Relaxed structures: amorphous Co74Y18B8

A learned potential made each cell by melting and quenching, and DFT then relaxed it at 0 K.

A cell of the glass, with its volume free (8 B, 74 Co and 18 Y atoms), relaxed in r2SCAN:
100
Lattice="11.169 0 0 0 11.169 0 0 0 11.169" pbc="T T T"
Co 7.595 1.38 0.037
B 3.794 2.581 0.186
Y 10.435 8.473 0.335
Co 1.977 10.676 0.295
Co 8.251 10.346 0.522
Co 0.041 5.518 0.661
Y 10.374 0.909 0.755
Co 3.314 8.898 0.861
Y 5.32 11.054 0.937
Co 1.626 7.221 1.014
Co 2.623 1.412 1.338
B 6.662 2.236 1.631
Co 10.695 3.665 1.844
Y 5.973 4.914 1.765
Co 5.375 8.076 1.798
Co 4.635 2.509 2.021
Y 2.295 4.381 1.97
Co 3.538 6.811 2.184
Co 9.072 5.521 2.264
Co 7.357 9.351 2.319
Co 8.613 2.984 2.422
Co 0.884 2.004 2.67
Co 0.002 6.555 2.72
Co 7.789 0.734 2.809
Co 9.191 7.942 2.763
Y 1.251 10.144 2.83
Co 9.517 10.267 2.911
Co 7.219 6.879 3.241
Co 3.689 8.875 3.357
B 5.142 6.768 3.531
Co 6.511 2.701 3.569
Co 10.19 1.238 3.727
Co 2.725 2.6 3.801
B 4.615 3.482 3.817
Co 1.945 7.21 3.901
Co 3.593 5.37 4.025
Co 5.91 8.648 4.028
Y 4.576 0.706 4.175
Co 8.005 4.596 4.155
Co 10.773 8.39 4.389
Y 11.066 3.914 4.622
Co 5.819 5.086 4.585
Co 9.549 6.26 4.556
Co 8.178 9.538 4.749
B 8.743 0.353 4.905
Co 8.448 2.468 4.881
B 0.386 6.527 4.92
B 4.42 9.523 5.075
Co 2.401 9.497 5.25
Co 10.429 10.449 5.217
Co 6.955 0.832 5.74
Co 5.885 2.989 5.743
Co 3.577 3.657 5.659
Y 1.517 1.049 5.892
Co 1.939 5.526 5.854
Co 6.159 9.693 6.045
Y 7.5 7.027 6.064
Y 4.094 7.251 6.063
Co 1.049 7.963 6.261
Co 9.787 1.423 6.495
Co 8.874 4.361 6.485
Co 9.72 8.562 6.632
Co 10.615 6.203 6.708
Co 3.895 10.482 6.743
Co 5.97 4.909 7.011
Co 4.539 1.575 7.096
Co 8.357 10.535 7.063
Co 11.103 3.327 7.34
B 4.625 3.493 7.464
Co 10.859 10.494 7.499
Co 2.415 3.182 7.616
Co 1.986 9.599 7.736
Co 5.948 11.02 7.819
Co 3.75 5.232 7.922
Y 7.484 2.451 8.085
Co 1.293 5.13 8.093
Co 2.259 7.194 8.19
Co 7.173 8.631 8.225
Co 7.797 5.481 8.446
Co 0.114 1.388 8.475
Co 5.594 6.745 8.455
Co 0.113 8.34 8.493
Co 10.063 4.954 8.577
Co 9.316 7.136 8.836
Co 9.261 9.475 9.124
Y 2.863 0.759 9.245
Co 9.307 0.622 9.327
Y 4.478 9.126 9.278
Co 4.171 3.207 9.424
Co 5.589 1.144 9.618
Co 5.995 4.804 9.649
Co 7.274 10.64 9.625
Co 0.442 10.554 9.711
Co 0.426 6.399 9.782
Y 1.079 3.311 10.241
Co 1.81 8.601 10.201
Y 3.527 6.058 10.5
Y 8.716 4.128 10.904
Y 7.221 7.589 10.928
Co 5.799 2.908 11.048

A cell of the glass, with its volume free (8 B, 74 Co and 18 Y atoms), relaxed in r2SCAN:
100
Lattice="11.1434 0 0 0 11.1434 0 0 0 11.1434" pbc="T T T"
Co 7.917 0.768 0.018
Co 1.067 7.495 0.017
Co 2.297 9.623 0.019
Co 3.765 0.578 0.129
Co 4.586 9.14 0.06
Y 5.871 2.555 0.526
Co 0.186 2.015 0.578
Co 8.582 5.755 0.563
Co 3.229 7.402 0.743
Co 0.65 10.897 0.795
Co 10.276 9.249 1.028
B 3.364 2.584 1.093
Co 8.192 8.166 1.236
Co 9.179 2.166 1.309
Y 5.952 6.207 1.31
Co 1.692 3.614 1.593
Co 10.606 6.908 1.719
Co 2.094 1.137 1.814
Co 1.639 5.914 1.773
Y 6.298 10.416 1.886
Co 7.912 3.993 2.039
Co 9.068 10.977 2.033
B 4.166 8.617 2.247
Co 3.583 10.506 2.257
Co 3.883 4.221 2.371
Co 4.326 1.688 2.673
Y 1.383 8.836 2.743
Co 7.515 1.616 2.848
Co 8.66 6.424 2.786
Co 3.905 6.775 2.875
Y 10.418 4.173 3.222
Co 9.449 8.795 3.303
Co 5.913 3.333 3.394
Co 2.072 2.68 3.645
Y 0.002 0.84 3.774
Co 7.438 5.006 4.13
Co 10.952 6.959 4.119
Co 2.858 0.477 4.244
Y 6.67 7.91 4.216
Co 5.134 5.451 4.416
Y 2.296 5.569 4.502
Co 7.997 2.843 4.711
Co 3.94 3.155 4.733
Y 3.653 9.039 5.018
Co 8.852 6.645 5.12
Y 8.367 11.139 5.08
Co 10.837 9.087 5.183
Y 5.416 0.909 5.328
Co 1.15 3.458 5.726
Co 10.851 5.24 5.695
Co 6.024 3.831 5.931
B 6.898 5.75 5.922
Co 1.411 10.613 5.973
Co 9.779 2.784 6.121
Co 2.588 1.692 6.224
Co 1.226 7.54 6.207
Co 8.788 8.756 6.222
Co 8.588 4.778 6.593
Co 6.482 9.292 6.643
B 3.285 11.055 6.729
Co 3.646 3.963 6.814
Co 10.341 10.872 6.804
Co 0.379 1.692 7.001
Co 7.519 2.34 6.996
Y 4.68 6.597 6.978
Co 10.103 6.869 7.093
Co 7.503 7.038 7.342
Co 1.838 5.577 7.421
Co 0.011 8.935 7.623
Co 4.571 10.192 7.803
Co 10.979 4.427 7.852
Co 7.784 10.716 8.112
Co 1.947 3.209 8.214
Co 9.479 1.182 8.283
Y 4.585 1.726 8.491
Co 9.081 3.429 8.63
Co 8.95 8.509 8.571
Y 6.504 4.679 8.743
Y 2.738 8.311 8.745
B 9.869 10.344 8.775
Co 0.342 6.798 8.942
Co 6.335 8.83 8.874
Y 1.581 0.15 8.954
Co 9.146 5.84 8.954
Co 7.365 1.784 9.22
Co 0.117 2.378 9.359
B 4.103 10.478 9.73
Co 11.116 9.191 9.926
Co 5.147 7.15 9.958
Co 7.544 7.156 10.088
Co 6.12 10.824 10.123
B 9.459 2.143 10.317
Y 3.162 4.999 10.264
Co 10.1 0.237 10.512
Co 2.272 2.374 10.54
Co 8.362 9.64 10.53
Co 9.839 7.416 10.644
Co 8.239 3.709 10.794
Y 10.949 4.662 10.838
B 6.534 8.67 11.015

A cell of the glass, with its volume free (8 B, 74 Co and 18 Y atoms), relaxed in r2SCAN:
100
Lattice="11.0694 0 0 0 11.0694 0 0 0 11.0694" pbc="T T T"
Y 1.814 3.17 0.097
Co 10.387 6.78 0.268
Co 3.004 9.419 0.422
Co 9.701 10.548 0.421
Co 5.704 7.317 0.458
Co 2.36 0.684 0.809
Y 9.78 4.131 0.944
Co 1.399 5.674 1.043
Co 3.295 7.165 1.04
Co 10.952 1.388 1.116
Co 1.075 7.913 1.418
Co 0.855 10.172 1.395
Y 5.161 0.545 1.453
Y 6.092 4.206 1.474
Co 10.005 8.661 1.773
Co 8.559 6.716 1.986
B 4.849 6.529 2.113
Y 7.353 9.296 2.105
Co 4.648 8.665 2.333
Co 3.369 5.17 2.396
B 2.63 8.691 2.44
Y 8.304 1.558 2.503
Co 10.722 6.532 2.723
B 1.012 0.559 2.879
Co 2.876 10.621 2.854
Co 10.096 10.746 2.854
Y 3.027 2.53 2.954
Co 0.939 4.57 3.108
Co 6.561 6.751 3.079
Co 0.062 2.409 3.168
Co 2.091 6.882 3.363
B 4.978 10.111 3.654
Y 8.289 4.708 4.037
Co 5.921 2.413 4.085
Co 5.248 4.611 4.093
Co 4.391 6.781 4.17
Co 8.713 7.787 4.257
Y 0.604 9.114 4.346
Co 6.546 0.106 4.365
Co 6.109 8.593 4.494
Co 3.493 8.934 4.491
Co 4.145 0.606 4.611
Co 2.733 4.9 4.699
Co 8.646 10.257 4.708
Co 1.764 0.765 4.923
Co 10.449 0.85 4.859
Co 1.267 3.074 5.233
Co 10.059 3.125 5.327
Co 8.073 1.64 5.46
Co 3.94 2.92 5.487
Y 0.022 5.976 5.578
Co 6.737 6.483 5.573
Co 2.561 7.055 5.923
Co 5.151 10.142 6.083
Co 5.642 1.493 6.216
Co 6.745 3.588 6.239
B 8.599 7.013 6.18
Co 4.808 7.915 6.348
Co 7.471 8.808 6.42
Co 9.801 8.69 6.498
Co 2.76 9.375 6.642
Co 8.482 5.068 6.74
Y 4.614 5.258 6.766
Co 0.665 10.576 6.858
Co 9.444 11.051 6.875
Co 7.132 11.017 6.999
Co 0.098 1.803 7.067
Co 8.941 2.633 7.373
Y 3.28 0.817 7.495
B 7.026 1.937 7.658
Co 10.519 4.278 7.738
Co 0.882 8.425 7.722
Y 2.061 3.657 7.769
Co 1.505 6.203 8.058
Co 5.185 2.886 8.186
Co 3.419 7.503 8.226
Co 4.799 9.648 8.356
Y 9.694 6.899 8.64
Y 6.363 7.374 8.678
Co 9.855 9.68 8.754
Co 7.569 9.786 8.849
Co 8.537 1.003 8.966
Co 5.98 0.727 9.122
Y 7.552 4.064 9.239
Co 2.512 9.437 9.176
Co 10.271 2.817 9.529
Y 0.566 0.447 9.555
Co 0.423 5.11 9.833
Co 3.762 0.282 10.154
Y 4.024 5.388 10.201
Co 1.779 7.251 10.171
B 4.042 8.054 10.23
Co 4.622 2.441 10.375
Co 0.133 8.866 10.436
Co 5.604 9.516 10.612
Co 8.558 8.489 10.732
B 9.2 1.529 10.894
Co 7.036 2.027 10.897
Co 7.598 10.908 10.862
Co 7.707 6.368 11.025

A cell of the glass, with its volume free (8 B, 74 Co and 18 Y atoms), relaxed in r2SCAN:
100
Lattice="11.1681 0 0 0 11.1681 0 0 0 11.1681" pbc="T T T"
Y 1.781 0.84 0
Co 8.219 8.294 0.193
Co 10.753 10.17 0.295
Co 7.918 1.614 0.509
Co 6.385 10.885 0.538
B 4.819 9.489 0.722
Co 4.511 4.16 0.964
Co 2.94 6.038 0.972
Y 2.33 8.933 1.303
Y 6.987 6.03 1.419
Co 4.732 7.556 1.436
Co 0.605 5.359 1.576
Y 10.421 7.699 1.696
Co 4.344 11.162 1.723
Co 5.947 2.425 1.775
Co 3.405 2.128 1.881
Co 8.07 3.6 1.935
Y 8.753 10.58 2.023
Co 6.419 8.997 2.097
Co 2.304 4.04 2.262
Y 10.837 2.03 2.401
Co 0.286 10.424 2.464
Co 9.643 5.113 2.698
B 7.958 1.859 2.793
Co 6.464 0.412 2.931
Co 2.297 0.203 3.033
Co 4.225 5.926 2.988
Co 1.822 6.4 3.194
Co 8.181 7.892 3.254
Co 4.574 3.62 3.385
Co 4.482 1.243 3.839
Co 0.356 4.303 3.918
Co 2.112 2.341 4.023
Co 6.613 2.699 4.101
Co 9.067 3.286 4.07
Co 5.929 7.402 4.054
Co 10.209 6.766 4.329
Co 9.778 9.504 4.305
Y 4.462 9.618 4.276
Co 7.198 9.94 4.36
Co 2.773 4.579 4.527
Co 0.131 0.194 4.619
Co 8.478 0.944 4.602
Y 1.244 8.836 4.843
Co 3.354 6.91 4.922
B 6.255 0.838 4.962
Y 7.722 5.602 4.993
Co 5.079 5.141 5.212
Co 2.581 0.418 5.403
Co 10.686 2.22 5.397
Co 1.048 5.917 5.46
Co 8.282 8.248 5.643
B 8.49 10.283 5.846
Co 1.468 3.377 6.119
Co 10.355 4.471 6.072
Y 4.336 2.553 6.241
Co 5.048 7.2 6.455
Co 10.393 9.767 6.542
Co 6.388 9.129 6.553
Co 7.096 0.329 6.72
Co 9.518 0.669 6.794
Y 7.831 2.962 6.816
Co 3.122 5.138 6.816
Co 4.84 11.024 6.787
Co 0.904 0.234 6.886
Co 2.134 7.204 7.067
Co 2.883 9.86 7.085
Y 10.209 7.159 7.203
Co 5.398 4.801 7.603
Co 0.872 4.971 7.733
Co 8.489 9.779 7.898
Co 0.895 9.03 7.995
Co 4.76 8.923 8.241
Y 11.163 2.329 8.371
Co 9.675 4.964 8.434
Co 3.158 0.732 8.485
Co 4.024 6.497 8.501
Co 5.528 1.514 8.623
Y 7.092 7.053 8.64
B 2.898 8.198 8.573
Co 6.417 10.457 8.814
B 1.352 10.955 8.78
Co 8.299 1.15 8.948
Co 10.488 10.837 8.904
Y 3.265 3.695 9.504
Co 2.609 9.729 9.644
Co 9.991 8.651 9.682
Y 1.146 6.766 9.946
Y 6.776 3.647 10.03
B 0.714 9.661 9.964
B 6.65 0.936 10.152
Co 9.362 6.518 10.223
Co 4.535 10.747 10.224
Co 8.325 10.348 10.262
Co 4.022 7.966 10.387
Co 4.8 5.815 10.579
Co 6.167 8.778 10.607
Co 9.894 1.049 10.734
Co 4.8 1.717 11.05
Y 10.043 3.962 11.04
